Relaxed structures: Fm-3m SrF2(111) on Immm Sr2PdO3(001)

2 cells of SrF2(111) on 2 of Sr2PdO3(001), with [10-1] along [010]; the film is strained by −0.5% and −2.2% in the plane and +1.3% along its normal. The learned potential PET-MAD placed the film on the substrate, for up to three pairs of terminations. DFT then relaxed up to 6 Å on each side of the interface, with the rest of the substrate held and the rest of the film rigid, and the same atoms of each slab alone.

The interface (24 F, 24 O, 8 Pd and 28 Sr atoms), relaxed in r2SCAN+rVV10:
84
Lattice="0 3.9924 0 -7.0367 0 0 0 0 57.6" pbc="T T F"
O -5.276 1.996 6.815
O -1.757 1.996 6.815
Sr -3.522 3.991 6.954
Sr -0.003 3.991 6.954
O -5.284 3.991 8.771
O -1.766 3.991 8.771
Pd -5.275 1.994 8.854
Pd -1.757 1.994 8.854
Sr -3.521 3.992 10.717
Sr -0.003 3.992 10.717
O -5.276 1.995 10.902
O -1.758 1.995 10.902
O -3.518 0 13.181
O 0 0 13.181
Sr -5.277 1.996 13.351
Sr -1.759 1.996 13.351
Pd -3.518 0 15.23
Pd 0 0 15.23
O -3.518 1.996 15.23
O 0 1.996 15.23
Sr -5.277 1.996 17.11
Sr -1.759 1.996 17.11
O -3.518 0 17.279
O 0 0 17.279
O -5.277 1.996 19.571
O -1.759 1.996 19.571
Sr -3.518 0 19.741
Sr 0 0 19.741
O -5.277 0 21.62
O -1.759 0 21.62
Pd -5.277 1.996 21.62
Pd -1.759 1.996 21.62
Sr -3.518 0 23.499
Sr 0 0 23.499
O -5.277 1.996 23.669
O -1.759 1.996 23.669
O -0.02 0.01 25.963
O -3.538 3.984 25.963
Sr -5.256 1.99 26.123
Sr -1.738 2.001 26.123
Pd -0.041 0.029 28.023
O -6.936 2.024 28.009
O -3.419 1.969 28.009
Pd -3.558 3.964 28.024
Sr -1.746 1.92 29.857
Sr -5.264 2.073 29.857
O -0.011 0.056 30.078
O -3.529 3.937 30.079
F -2.014 1.193 32.24
F -5.533 2.803 32.24
Sr -6.751 0.846 33.011
Sr -3.233 3.149 33.01
F -4.412 1.044 33.893
F -0.895 2.952 33.894
F -6.738 0.973 35.515
F -3.22 3.022 35.515
Sr -4.402 1.014 36.386
Sr -0.884 2.981 36.387
F -2.065 0.999 37.244
F -5.583 2.995 37.244
F -4.393 1.001 38.903
F -0.875 2.997 38.903
Sr -2.055 1.001 39.763
Sr -5.574 2.997 39.763
F -6.756 0.999 40.623
F -3.238 2.995 40.623
F -2.047 1.001 42.281
F -5.566 2.997 42.281
Sr -6.747 1.001 43.141
Sr -3.228 2.997 43.141
F -4.41 0.999 44.001
F -0.892 2.995 44.001
F -6.739 1.001 45.659
F -3.22 2.997 45.659
Sr -4.403 1.001 46.521
Sr -0.885 2.997 46.521
F -2.065 1 47.387
F -5.583 2.996 47.387
F -4.386 0.998 49.014
F -0.868 2.994 49.014
Sr -2.05 0.997 49.881
Sr -5.568 2.994 49.881
F -6.744 0.997 50.732
F -3.226 2.994 50.732

The strained slab of Fm-3m SrF2(111) alone (24 F and 12 Sr atoms), relaxed in r2SCAN+rVV10:
36
Lattice="0 3.9924 0 -7.0367 0 0 0 0 32" pbc="T T F"
F -2.052 1 6.72
F -5.571 2.996 6.72
Sr -6.749 0.999 7.57
Sr -3.231 2.995 7.57
F -4.412 0.997 8.439
F -0.893 2.994 8.439
F -6.734 0.998 10.065
F -3.216 2.994 10.065
Sr -4.399 0.998 10.931
Sr -0.881 2.994 10.931
F -2.062 0.997 11.793
F -5.581 2.994 11.793
F -4.39 0.999 13.452
F -0.872 2.995 13.452
Sr -2.053 0.999 14.312
Sr -5.571 2.995 14.312
F -6.754 0.997 15.171
F -3.235 2.994 15.171
F -2.045 0.999 16.83
F -5.563 2.995 16.83
Sr -6.744 0.999 17.69
Sr -3.226 2.995 17.69
F -4.408 0.997 18.549
F -0.89 2.994 18.549
F -6.736 0.999 20.208
F -3.218 2.995 20.208
Sr -4.4 0.999 21.07
Sr -0.882 2.995 21.07
F -2.062 0.998 21.936
F -5.58 2.994 21.936
F -4.383 0.996 23.563
F -0.865 2.993 23.563
Sr -2.047 0.996 24.43
Sr -5.566 2.992 24.43
F -6.742 0.996 25.28
F -3.224 2.992 25.28
